Relaxed structures: Pm-3n W(110) on P-3m1 Mg3Nb6O11(11-20)

2 cells of W(110) on 1 of Mg3Nb6O11(11-20), with [1-10] along [0001]; the film is strained by +4.5% and +3.7% in the plane and −2.9% along its normal. The learned potential PET-MAD placed the film on the substrate, for up to three pairs of terminations. DFT then relaxed up to 6 Å on each side of the interface, with the rest of the substrate held and the rest of the film rigid, and the same atoms of each slab alone.

The interface (Mg24Nb48O88W64), relaxed in r2SCAN+rVV10:
224
Lattice="7.4452 0 0 0 10.4464 0 0 0 51.2" pbc="T T F"
O 3.36 2.787 6.541
O 1.519 9.88 6.573
O 5.851 6.064 6.763
Nb 2.561 0.895 6.968
Nb 4.476 4.547 6.973
Mg 0.649 8.715 7.941
O 1.063 1.83 7.952
O 6.064 3.672 7.975
O 3.892 0.141 8.133
Mg 7.358 5.335 8.056
O 1.22 6.824 8.07
Mg 6.628 1.854 8.219
O 6.133 8.717 8.192
Nb 5.04 6.979 8.286
Nb 2.539 3.366 8.372
Nb 2.537 6.091 9.292
O 1.142 4.41 9.382
O 3.629 7.898 9.505
Nb 4.819 4.478 9.583
O 6.176 6.076 9.6
Nb 2.508 0.838 9.68
Nb 4.882 9.645 9.688
O 1.285 9.654 9.68
O 6.153 0.839 9.753
O 3.724 2.655 9.78
O 1.283 1.658 11.119
Mg 0.563 3.521 11.13
O 6.056 3.477 11.117
O 3.673 5.275 11.12
O 1.466 6.941 11.057
O 6.172 8.821 11.136
Nb 2.594 8.85 11.114
Mg 0.002 10.436 11.133
Nb 4.865 1.597 11.192
Mg 6.956 7.014 11.186
Nb 2.581 0.807 12.53
O 6.161 0.816 12.545
O 1.284 9.631 12.545
Nb 4.864 9.64 12.53
O 3.723 2.612 12.641
O 3.723 7.835 12.641
O 1.284 4.408 12.736
O 6.161 6.039 12.736
Nb 4.864 4.416 12.751
Nb 2.581 6.03 12.751
O 3.723 0 14.148
O 1.393 1.741 14.148
Mg 6.878 1.741 14.148
Nb 2.581 3.61 14.148
O 6.161 3.592 14.148
Mg 0 5.223 14.148
Nb 4.864 6.837 14.148
O 1.284 6.854 14.148
Mg 0.567 8.705 14.148
O 6.053 8.705 14.148
Nb 4.864 4.416 15.546
Nb 2.581 6.03 15.546
O 1.284 4.408 15.561
O 6.161 6.039 15.561
O 3.723 2.612 15.656
O 3.723 7.835 15.656
Nb 2.581 0.807 15.767
O 6.161 0.816 15.752
O 1.284 9.631 15.752
Nb 4.864 9.64 15.767
Mg 0 0 17.164
O 1.284 1.631 17.164
Nb 4.864 1.614 17.164
Mg 0.567 3.482 17.164
O 6.053 3.482 17.164
O 3.723 5.223 17.164
O 1.393 6.964 17.164
Mg 6.878 6.964 17.164
Nb 2.581 8.833 17.164
O 6.161 8.815 17.164
Nb 2.581 0.807 18.561
O 6.161 0.816 18.576
O 1.284 9.631 18.576
Nb 4.864 9.64 18.561
O 3.723 2.612 18.672
O 3.723 7.835 18.672
O 1.284 4.408 18.767
Nb 4.864 4.416 18.782
Nb 2.581 6.03 18.782
O 6.161 6.039 18.767
O 3.723 0 20.18
O 1.393 1.741 20.18
Mg 6.878 1.741 20.18
Nb 2.581 3.61 20.18
O 6.161 3.592 20.18
Mg 0 5.223 20.18
Nb 4.864 6.837 20.18
O 1.284 6.854 20.18
Mg 0.567 8.705 20.18
O 6.053 8.705 20.18
O 1.284 4.408 21.592
Nb 4.864 4.416 21.577
Nb 2.581 6.03 21.577
O 6.161 6.039 21.592
O 3.723 2.612 21.687
O 3.723 7.835 21.687
Nb 2.581 0.807 21.798
O 6.161 0.816 21.783
O 1.284 9.631 21.783
Nb 4.864 9.64 21.798
Mg 0 0 23.195
O 1.284 1.631 23.195
Nb 4.864 1.614 23.195
Mg 0.567 3.482 23.195
O 6.053 3.482 23.195
O 3.723 5.223 23.195
O 1.393 6.964 23.195
Mg 6.878 6.964 23.195
Nb 2.581 8.833 23.195
O 6.161 8.815 23.195
Nb 2.581 0.807 24.593
O 6.161 0.816 24.608
O 1.284 9.631 24.608
Nb 4.864 9.64 24.593
O 3.723 2.612 24.703
O 3.723 7.835 24.703
O 1.284 4.408 24.798
Nb 4.864 4.416 24.813
Nb 2.581 6.03 24.813
O 6.161 6.039 24.798
O 1.41 1.714 26.245
Mg 6.872 1.748 26.185
Nb 2.588 3.609 26.211
O 6.163 3.595 26.173
Mg 7.44 5.23 26.182
Nb 4.861 6.84 26.224
O 1.281 6.863 26.198
O 6.053 8.704 26.213
O 3.719 10.41 26.218
Mg 0.605 8.716 26.254
O 1.285 4.436 27.545
Nb 4.848 4.388 27.631
O 6.174 6.002 27.623
Nb 2.596 6.067 27.61
O 6.173 0.708 27.718
O 3.751 2.587 27.69
O 3.695 7.807 27.8
Nb 4.842 9.553 27.845
Nb 2.663 0.782 27.855
O 1.446 9.534 27.908
Mg 0.474 3.37 28.945
Mg 0.06 10.374 28.934
O 6.028 3.277 28.958
O 6.201 8.73 29.07
O 1.33 1.647 29.153
Nb 4.965 1.592 29.212
O 3.736 5.17 29.151
Mg 6.735 6.842 29.282
Nb 2.635 8.937 29.623
O 1.271 7.164 29.739
O 1.004 4.541 30.346
O 6.459 0.618 30.431
W 2.634 1.085 30.643
Nb 2.556 5.713 30.651
O 3.949 7.526 30.778
Nb 5.124 9.365 30.814
W 0.594 7.833 31.616
W 0.432 10.301 31.767
W 5.447 1.535 32.044
W 5.526 6.48 32.11
W 0.701 3.825 32.177
W 3.096 7.772 32.778
W 3.168 2.571 32.958
W 3.145 10.371 32.992
W 3.162 5.166 33.114
W 5.927 3.908 33.541
W 5.995 9.17 33.511
W 0.291 1.464 33.705
W 0.26 6.405 33.661
W 1.24 9.109 34.451
W 5 1.304 34.606
W 1.288 3.903 34.641
W 5.011 6.567 34.575
W 2.177 1.283 35.443
W 4.128 3.929 35.437
W 2.18 6.57 35.434
W 4.097 9.147 35.379
W 6.882 0.003 36.238
W 6.895 7.85 36.23
W 6.851 2.616 36.291
W 6.845 5.231 36.281
W 4.091 1.317 37.115
W 2.207 3.925 37.114
W 4.091 6.54 37.115
W 2.207 9.148 37.114
W 1.284 1.315 37.994
W 5.009 3.926 37.994
W 1.284 6.538 37.994
W 5.009 9.149 37.994
W 5.927 1.314 38.876
W 0.369 3.926 38.873
W 5.927 6.537 38.876
W 0.369 9.149 38.873
W 3.136 0.009 39.736
W 3.134 2.615 39.737
W 3.136 5.232 39.736
W 3.134 7.838 39.737
W 0.401 1.316 40.588
W 5.91 3.925 40.553
W 0.401 6.539 40.588
W 5.91 9.148 40.553
W 4.981 1.312 41.435
W 1.297 3.926 41.426
W 4.981 6.535 41.435
W 1.297 9.149 41.426
W 4.048 3.922 42.403
W 4.048 9.145 42.403
W 2.214 1.313 42.488
W 2.214 6.536 42.488
W 6.839 0.004 43.024
W 6.835 2.607 43.022
W 6.839 5.228 43.024
W 6.835 7.83 43.022
W 1.981 3.906 43.803
W 1.981 9.13 43.803
W 4.376 1.298 43.929
W 4.376 6.521 43.929
W 5.077 3.917 44.636
W 5.077 9.14 44.636

The strained slab of Pm-3n W(110) alone (W64), relaxed in r2SCAN+rVV10:
64
Lattice="7.4452 0 0 0 10.4464 0 0 0 26.88" pbc="T T F"
W 1.221 1.246 6.771
W 1.222 6.47 6.771
W 0.796 3.914 7.518
W 0.796 9.137 7.518
W 5.772 0.894 7.603
W 5.772 6.117 7.603
W 3.144 2.493 8.432
W 3.206 5.137 8.358
W 3.144 7.716 8.431
W 3.205 10.36 8.358
W 6.028 3.916 9.013
W 6.027 9.139 9.013
W 0.351 1.279 9.066
W 0.351 6.502 9.066
W 5.063 1.32 9.989
W 1.353 3.93 10.022
W 5.063 6.543 9.989
W 1.353 9.153 10.022
W 2.246 1.326 10.881
W 4.171 3.956 10.851
W 2.246 6.549 10.881
W 4.171 9.179 10.851
W 6.915 2.612 11.722
W 6.909 5.211 11.722
W 6.915 7.835 11.722
W 6.909 10.435 11.722
W 4.151 1.301 12.563
W 2.267 3.909 12.561
W 4.151 6.524 12.563
W 2.267 9.132 12.561
W 1.344 1.299 13.441
W 5.069 3.91 13.441
W 1.344 6.522 13.441
W 5.069 9.133 13.441
W 5.987 1.298 14.323
W 0.429 3.91 14.321
W 5.987 6.521 14.323
W 0.429 9.133 14.321
W 3.194 2.599 15.184
W 3.196 5.217 15.184
W 3.194 7.823 15.184
W 3.196 10.44 15.184
W 0.461 1.3 16.035
W 5.97 3.909 16.001
W 0.461 6.523 16.035
W 5.97 9.132 16.001
W 5.041 1.296 16.883
W 1.357 3.91 16.873
W 5.041 6.519 16.883
W 1.357 9.134 16.873
W 2.274 1.297 17.936
W 4.108 3.906 17.851
W 2.274 6.52 17.936
W 4.108 9.129 17.851
W 6.896 2.591 18.469
W 6.899 5.212 18.471
W 6.896 7.814 18.469
W 6.899 10.435 18.471
W 2.041 3.89 19.25
W 2.041 9.114 19.25
W 4.436 1.282 19.377
W 4.436 6.505 19.377
W 5.138 3.901 20.084
W 5.138 9.124 20.084

The interface (Mg24Nb48O88W64), relaxed in r2SCAN+rVV10:
224
Lattice="7.4452 0 0 0 10.4464 0 0 0 51.84" pbc="T T F"
O 3.658 7.537 6.801
O 6.108 5.948 7.024
Nb 2.503 5.977 7.036
O 1.209 4.414 7.085
Nb 4.928 4.416 7.111
Nb 4.832 6.92 8.255
O 1.42 1.797 8.431
O 6.13 3.493 8.418
Nb 2.464 3.58 8.393
Mg 7.411 5.221 8.44
O 1.257 6.822 8.403
O 6.076 8.611 8.508
O 3.76 0.022 8.589
Mg 7.008 1.827 8.693
Mg 0.495 8.549 8.675
Nb 4.828 4.425 9.788
Nb 2.607 6.022 9.798
O 6.141 6.022 9.796
Nb 2.61 0.809 9.931
O 3.705 2.615 9.946
O 1.292 4.392 9.85
O 3.736 7.825 9.897
Nb 4.866 9.627 9.949
O 1.282 9.648 10.023
O 6.185 0.785 10.052
O 1.264 1.629 11.435
Nb 4.85 1.601 11.442
O 6.044 3.484 11.406
O 3.733 5.238 11.417
Mg 6.85 6.945 11.417
O 1.388 6.967 11.396
Nb 2.601 8.847 11.439
Mg 0.564 3.468 11.474
O 6.181 8.809 11.454
Mg 0.005 10.434 11.465
Nb 2.581 0.807 12.827
O 6.161 0.816 12.842
O 1.284 9.631 12.842
Nb 4.864 9.64 12.827
O 3.723 2.612 12.937
O 3.723 7.835 12.937
O 1.284 4.408 13.032
Nb 4.864 4.416 13.047
Nb 2.581 6.03 13.047
O 6.161 6.039 13.032
O 3.723 0 14.445
O 1.393 1.741 14.445
Mg 6.878 1.741 14.445
Nb 2.581 3.61 14.445
O 6.161 3.592 14.445
Mg 0 5.223 14.445
Nb 4.864 6.837 14.445
O 1.284 6.854 14.445
Mg 0.567 8.705 14.445
O 6.053 8.705 14.445
Nb 4.864 4.416 15.842
Nb 2.581 6.03 15.842
O 1.284 4.408 15.857
O 6.161 6.039 15.857
O 6.161 0.816 16.048
O 3.723 2.612 15.953
O 3.723 7.835 15.953
O 1.284 9.631 16.048
Nb 2.581 0.807 16.063
Nb 4.864 9.64 16.063
Mg 0 0 17.46
O 1.284 1.631 17.46
Nb 4.864 1.614 17.46
Mg 0.567 3.482 17.46
O 6.053 3.482 17.46
O 3.723 5.223 17.46
O 1.393 6.964 17.46
Mg 6.878 6.964 17.46
Nb 2.581 8.833 17.46
O 6.161 8.815 17.46
Nb 2.581 0.807 18.858
O 6.161 0.816 18.873
O 1.284 9.631 18.873
Nb 4.864 9.64 18.858
O 3.723 2.612 18.968
O 3.723 7.835 18.968
O 1.284 4.408 19.064
Nb 4.864 4.416 19.078
Nb 2.581 6.03 19.078
O 6.161 6.039 19.064
O 3.723 0 20.476
O 1.393 1.741 20.476
Mg 6.878 1.741 20.476
Nb 2.581 3.61 20.476
O 6.161 3.592 20.476
Mg 0 5.223 20.476
Nb 4.864 6.837 20.476
O 1.284 6.854 20.476
Mg 0.567 8.705 20.476
O 6.053 8.705 20.476
O 1.284 4.408 21.889
Nb 4.864 4.416 21.873
Nb 2.581 6.03 21.873
O 6.161 6.039 21.889
O 3.723 2.612 21.984
O 3.723 7.835 21.984
Nb 2.581 0.807 22.094
O 6.161 0.816 22.079
O 1.284 9.631 22.079
Nb 4.864 9.64 22.094
Mg 0 0 23.492
O 1.284 1.631 23.492
Nb 4.864 1.614 23.492
Mg 0.567 3.482 23.492
O 6.053 3.482 23.492
O 3.723 5.223 23.492
O 1.393 6.964 23.492
Mg 6.878 6.964 23.492
Nb 2.581 8.833 23.492
O 6.161 8.815 23.492
Nb 2.581 0.807 24.889
O 6.161 0.816 24.904
O 1.284 9.631 24.904
Nb 4.864 9.64 24.889
O 3.723 2.612 25
O 3.723 7.835 25
O 1.284 4.408 25.095
Nb 4.864 4.416 25.11
Nb 2.581 6.03 25.11
O 6.161 6.039 25.095
O 1.272 6.851 26.445
O 3.724 0.025 26.521
Mg 6.87 1.774 26.501
Nb 2.595 3.61 26.497
O 6.17 3.602 26.501
Mg 7.444 5.226 26.5
Nb 4.853 6.834 26.504
Mg 0.551 8.673 26.481
O 1.426 1.719 26.55
O 6.018 8.746 26.553
O 1.276 4.411 27.882
Nb 2.6 6.012 27.946
O 6.151 6.051 27.903
Nb 4.841 4.453 27.971
O 3.694 7.863 27.977
O 1.259 9.708 28.039
O 6.006 0.926 28.099
O 3.698 2.629 28.088
Nb 4.823 9.683 28.136
Nb 2.617 0.819 28.173
O 1.287 7.08 29.242
Mg 7.397 0.134 29.26
O 3.682 5.226 29.381
Nb 2.402 8.677 29.422
O 1.289 1.621 29.465
Mg 0.831 3.509 29.514
Mg 6.813 6.871 29.53
O 6.115 8.873 29.563
Nb 4.769 1.819 29.707
O 6.203 3.597 29.656
O 6.235 0.792 30.71
O 1.042 9.634 30.726
Nb 4.516 9.765 30.872
Nb 2.341 0.971 31.21
O 3.309 2.782 31.179
W 6.424 3.991 31.548
W 6.863 8.787 31.662
W 1.855 3.852 32.433
W 7.128 6.388 32.447
W 2.101 8.78 32.39
W 6.868 1.564 32.454
W 4.374 2.544 33.134
W 4.588 7.763 33.261
W 4.657 5.144 33.399
W 4.433 10.362 33.442
W 1.608 1.226 33.984
W 1.808 6.405 33.956
W 7.336 3.828 34.092
W 7.365 9.045 34.142
W 2.645 3.818 34.907
W 6.338 1.244 34.963
W 6.402 6.464 34.986
W 2.654 9.044 34.969
W 3.52 1.241 35.787
W 5.45 3.826 35.834
W 3.573 6.437 35.801
W 5.47 9.049 35.85
W 0.781 2.511 36.657
W 0.805 5.119 36.67
W 0.828 7.727 36.681
W 0.797 10.351 36.686
W 5.444 1.206 37.512
W 3.56 3.821 37.514
W 5.444 6.43 37.512
W 3.56 9.044 37.514
W 2.642 1.207 38.393
W 6.367 3.819 38.393
W 2.642 6.43 38.393
W 6.367 9.043 38.393
W 7.282 1.207 39.272
W 1.725 3.818 39.275
W 7.282 6.43 39.272
W 1.725 9.041 39.275
W 4.515 2.514 40.135
W 4.517 5.12 40.136
W 4.515 7.737 40.135
W 4.517 10.343 40.136
W 1.742 1.206 40.952
W 7.25 3.82 40.986
W 1.742 6.429 40.952
W 7.25 9.044 40.986
W 6.354 1.208 41.825
W 2.671 3.816 41.834
W 6.354 6.431 41.825
W 2.671 9.04 41.834
W 3.604 1.203 42.802
W 3.604 6.426 42.802
W 5.437 3.817 42.887
W 5.437 9.041 42.887
W 0.812 2.509 43.422
W 0.816 5.112 43.42
W 0.812 7.732 43.422
W 0.816 10.335 43.42
W 5.671 1.188 44.201
W 5.671 6.411 44.201
W 3.275 3.803 44.328
W 3.275 9.026 44.328
W 2.574 1.198 45.035
W 2.574 6.421 45.035

The interface (Mg24Nb48O88W64), relaxed in r2SCAN+rVV10:
224
Lattice="7.4452 0 0 0 10.4464 0 0 0 51.2" pbc="T T F"
O 3.658 7.537 6.732
O 1.209 4.414 7.017
Nb 4.928 4.416 7.042
O 6.108 5.948 6.956
Nb 2.503 5.977 6.967
Nb 4.832 6.92 8.187
Nb 2.464 3.58 8.325
O 1.257 6.822 8.335
O 1.42 1.797 8.362
O 6.13 3.493 8.35
Mg 7.411 5.221 8.372
O 6.076 8.611 8.439
O 3.76 0.022 8.521
Mg 7.008 1.827 8.624
Mg 0.495 8.549 8.606
Nb 4.828 4.425 9.719
Nb 2.607 6.022 9.729
O 6.141 6.022 9.728
O 1.292 4.392 9.782
O 3.736 7.825 9.828
Nb 2.61 0.809 9.862
O 3.705 2.615 9.877
Nb 4.866 9.627 9.88
O 6.185 0.785 9.983
O 1.282 9.648 9.954
O 6.044 3.484 11.338
O 3.733 5.238 11.348
Mg 6.85 6.945 11.348
O 1.388 6.967 11.328
O 1.264 1.629 11.366
Nb 4.85 1.601 11.373
Mg 0.564 3.468 11.406
Nb 2.601 8.847 11.371
O 6.181 8.809 11.386
Mg 0.005 10.434 11.396
Nb 2.581 0.807 12.758
O 6.161 0.816 12.773
O 1.284 9.631 12.773
Nb 4.864 9.64 12.758
O 3.723 2.612 12.869
O 3.723 7.835 12.869
O 1.284 4.408 12.964
Nb 4.864 4.416 12.979
Nb 2.581 6.03 12.979
O 6.161 6.039 12.964
O 3.723 0 14.376
O 1.393 1.741 14.376
Mg 6.878 1.741 14.376
Nb 2.581 3.61 14.376
O 6.161 3.592 14.376
Mg 0 5.223 14.376
Nb 4.864 6.837 14.376
O 1.284 6.854 14.376
Mg 0.567 8.705 14.376
O 6.053 8.705 14.376
O 1.284 4.408 15.789
Nb 4.864 4.416 15.774
Nb 2.581 6.03 15.774
O 6.161 6.039 15.789
O 3.723 2.612 15.884
O 3.723 7.835 15.884
Nb 2.581 0.807 15.994
O 6.161 0.816 15.979
O 1.284 9.631 15.979
Nb 4.864 9.64 15.994
Mg 0 0 17.392
O 1.284 1.631 17.392
Nb 4.864 1.614 17.392
Mg 0.567 3.482 17.392
O 6.053 3.482 17.392
O 3.723 5.223 17.392
O 1.393 6.964 17.392
Mg 6.878 6.964 17.392
Nb 2.581 8.833 17.392
O 6.161 8.815 17.392
Nb 2.581 0.807 18.789
O 6.161 0.816 18.804
O 1.284 9.631 18.804
Nb 4.864 9.64 18.789
O 3.723 2.612 18.9
O 3.723 7.835 18.9
O 1.284 4.408 18.995
Nb 4.864 4.416 19.01
Nb 2.581 6.03 19.01
O 6.161 6.039 18.995
O 3.723 0 20.407
O 1.393 1.741 20.407
Mg 6.878 1.741 20.407
Nb 2.581 3.61 20.407
O 6.161 3.592 20.407
Mg 0 5.223 20.407
Nb 4.864 6.837 20.407
O 1.284 6.854 20.407
Mg 0.567 8.705 20.407
O 6.053 8.705 20.407
O 1.284 4.408 21.82
Nb 4.864 4.416 21.805
Nb 2.581 6.03 21.805
O 6.161 6.039 21.82
O 3.723 2.612 21.915
O 3.723 7.835 21.915
Nb 2.581 0.807 22.026
O 6.161 0.816 22.011
O 1.284 9.631 22.011
Nb 4.864 9.64 22.026
Mg 0 0 23.423
O 1.284 1.631 23.423
Nb 4.864 1.614 23.423
Mg 0.567 3.482 23.423
O 6.053 3.482 23.423
O 3.723 5.223 23.423
O 1.393 6.964 23.423
Mg 6.878 6.964 23.423
Nb 2.581 8.833 23.423
O 6.161 8.815 23.423
Nb 2.581 0.807 24.821
O 6.161 0.816 24.836
O 1.284 9.631 24.836
Nb 4.864 9.64 24.821
O 3.723 2.612 24.931
O 3.723 7.835 24.931
O 1.284 4.408 25.026
Nb 4.864 4.416 25.041
Nb 2.581 6.03 25.041
O 6.161 6.039 25.026
O 1.415 1.764 26.343
Mg 6.896 1.79 26.424
Nb 2.574 3.638 26.45
O 6.122 3.62 26.422
O 6.048 8.637 26.417
Mg 0.577 8.669 26.429
O 3.755 10.361 26.403
Mg 7.428 5.23 26.46
O 1.293 6.831 26.466
Nb 4.834 6.815 26.475
O 3.781 2.572 27.828
O 6.209 0.652 27.868
Nb 2.628 0.781 27.869
O 1.252 4.429 27.857
Nb 4.829 4.395 27.909
Nb 2.558 6.025 27.946
O 6.134 6.006 27.934
O 3.687 7.793 28.042
Nb 4.883 9.537 28.034
O 1.413 9.596 27.973
O 1.159 1.682 28.978
O 6.103 3.263 29.101
Mg 0.052 10.388 29.198
Nb 5.023 1.561 29.307
O 6.227 8.743 29.362
Mg 0.504 3.506 29.471
O 3.506 5.092 29.629
Mg 6.739 6.883 29.6
Nb 2.692 8.916 29.597
O 1.286 7.213 29.68
Nb 2.457 1.423 30.483
O 6.32 0.685 30.72
O 1.308 10.001 30.685
O 4.212 2.401 30.852
Nb 5.122 9.452 30.974
W 2.887 5.088 31.515
W 1.379 7.175 31.678
W 1.336 2.904 32.322
W 2.484 10.171 32.362
W 7.286 0.258 32.53
W 0.084 5.256 32.741
W 3.738 7.667 32.683
W 3.848 2.59 32.761
W 6.661 7.861 33.473
W 4.64 5.203 33.587
W 6.601 2.613 33.69
W 4.678 10.395 33.703
W 1.967 6.47 34.471
W 1.954 1.26 34.604
W 2.027 3.901 34.594
W 1.88 9.072 34.561
W 6.604 5.217 35.307
W 4.789 7.821 35.26
W 6.639 10.429 35.297
W 4.738 2.607 35.372
W 0.08 2.607 36.219
W 3.847 5.226 36.219
W 0.067 7.797 36.173
W 3.824 10.409 36.213
W 2.897 2.594 37.076
W 1.009 5.205 37.078
W 2.897 7.817 37.076
W 1.009 10.428 37.078
W 5.672 1.288 37.927
W 5.677 3.901 37.926
W 5.672 6.511 37.927
W 5.677 9.124 37.926
W 1.012 2.593 38.776
W 2.896 5.208 38.778
W 1.012 7.817 38.776
W 2.896 10.431 38.778
W 3.814 2.594 39.657
W 0.089 5.207 39.657
W 3.814 7.817 39.657
W 0.089 10.43 39.657
W 6.631 2.591 40.547
W 6.631 7.814 40.547
W 4.717 5.202 40.55
W 4.717 10.425 40.55
W 1.949 1.284 41.372
W 1.952 3.897 41.374
W 1.949 6.508 41.372
W 1.952 9.12 41.374
W 4.693 2.589 42.244
W 6.658 5.205 42.245
W 4.693 7.812 42.244
W 6.658 10.428 42.245
W 0.142 2.586 43.194
W 3.765 5.2 43.197
W 0.142 7.809 43.194
W 3.765 10.424 43.197
W 2.77 2.585 43.872
W 1.135 5.189 43.874
W 2.77 7.808 43.872
W 1.135 10.412 43.874
W 5.676 1.27 44.549
W 5.679 3.885 44.548
W 5.676 6.493 44.549
W 5.679 9.108 44.548

The strained slab of Pm-3n W(110) alone (W64), relaxed in r2SCAN+rVV10:
64
Lattice="7.4452 0 0 0 10.4464 0 0 0 25.6" pbc="T T F"
W 1.436 2.27 6.594
W 2.521 4.882 6.594
W 1.436 7.493 6.594
W 2.521 10.105 6.594
W 3.88 2.281 7.169
W 0.077 4.892 7.169
W 3.881 7.504 7.169
W 0.077 10.116 7.169
W 6.664 2.285 8.013
W 4.74 4.897 8.013
W 6.664 7.508 8.013
W 4.74 10.12 8.013
W 1.978 0.987 8.996
W 1.979 3.599 8.996
W 1.978 6.21 8.996
W 1.979 8.822 8.996
W 4.764 2.285 9.729
W 6.64 4.897 9.73
W 4.764 7.508 9.729
W 6.64 10.12 9.73
W 0.108 2.286 10.63
W 3.849 4.897 10.629
W 0.108 7.509 10.63
W 3.849 10.12 10.629
W 2.923 2.287 11.505
W 1.035 4.898 11.508
W 2.923 7.51 11.505
W 1.035 10.122 11.508
W 5.699 0.981 12.356
W 5.704 3.594 12.355
W 5.699 6.204 12.356
W 5.704 8.818 12.355
W 1.038 2.287 13.205
W 2.922 4.901 13.207
W 1.038 7.51 13.205
W 2.922 10.124 13.207
W 3.84 2.287 14.086
W 0.115 4.9 14.086
W 3.84 7.51 14.086
W 0.115 10.123 14.086
W 6.657 2.284 14.976
W 4.743 4.895 14.979
W 6.657 7.507 14.976
W 4.743 10.118 14.979
W 1.975 0.978 15.801
W 1.979 3.59 15.803
W 1.975 6.201 15.801
W 1.979 8.813 15.803
W 4.719 2.282 16.673
W 6.684 4.898 16.674
W 4.719 7.505 16.673
W 6.684 10.121 16.674
W 0.168 2.279 17.623
W 3.791 4.893 17.626
W 0.168 7.502 17.623
W 3.791 10.117 17.626
W 2.796 2.278 18.301
W 1.161 4.882 18.303
W 2.796 7.501 18.301
W 1.161 10.105 18.303
W 5.702 0.963 18.978
W 5.706 3.578 18.977
W 5.702 6.186 18.978
W 5.706 8.801 18.977
